Relaxed structures: AgIF6

In AgIF6, one Ag atom in 4 was replaced by Zn, Cd or Pt. All runs used one cell of 32 atoms, in which the atoms and the lattice relaxed.

AgIF6 (Fm-3m), relaxed in r2SCAN:
{"group": "Fm-3m", "cell": {"a": 8.806}, "sites": [["Ag", "4a", 0, 0, 0], ["F", "24e", 0, 0, 0.2727], ["I", "4b", 0, 0, 0.5]]}

AgIF6 (Fm-3m), relaxed in PBEsol:
{"group": "Fm-3m", "cell": {"a": 8.775}, "sites": [["Ag", "4a", 0, 0, 0], ["F", "24e", 0, 0, 0.2713], ["I", "4b", 0, 0, 0.5]]}

AgIF6 (Fm-3m), relaxed in HSE06:
{"group": "Fm-3m", "cell": {"a": 8.935}, "sites": [["Ag", "4a", 0, 0, 0], ["F", "24e", 0, 0, 0.2781], ["I", "4b", 0, 0, 0.5]]}

Pt substituting for Ag in AgIF6 (Fm-3m), 1 in 4, spin-polarized, relaxed in r2SCAN (doubtful):
{"group": "Pm-3m", "cell": {"a": 8.766}, "sites": [["Ag", "3c", 0, 0.5, 0.5], ["F", "6e", 0, 0, 0.228], ["F", "6f", 0.2719, 0.5, 0.5], ["F", "12h", 0, 0.2271, 0.5], ["I", "1b", 0.5, 0.5, 0.5], ["I", "3d", 0, 0, 0.5], ["Pt", "1a", 0, 0, 0]]}

Pt substituting for Ag in AgIF6 (Fm-3m), 1 in 4, spin-polarized, relaxed in PBEsol:
{"group": "Pm-3m", "cell": {"a": 8.706}, "sites": [["Ag", "3c", 0, 0.5, 0.5], ["F", "6e", 0, 0, 0.2323], ["F", "6f", 0.2698, 0.5, 0.5], ["F", "12h", 0, 0.2295, 0.5], ["I", "1b", 0.5, 0.5, 0.5], ["I", "3d", 0, 0, 0.5], ["Pt", "1a", 0, 0, 0]]}
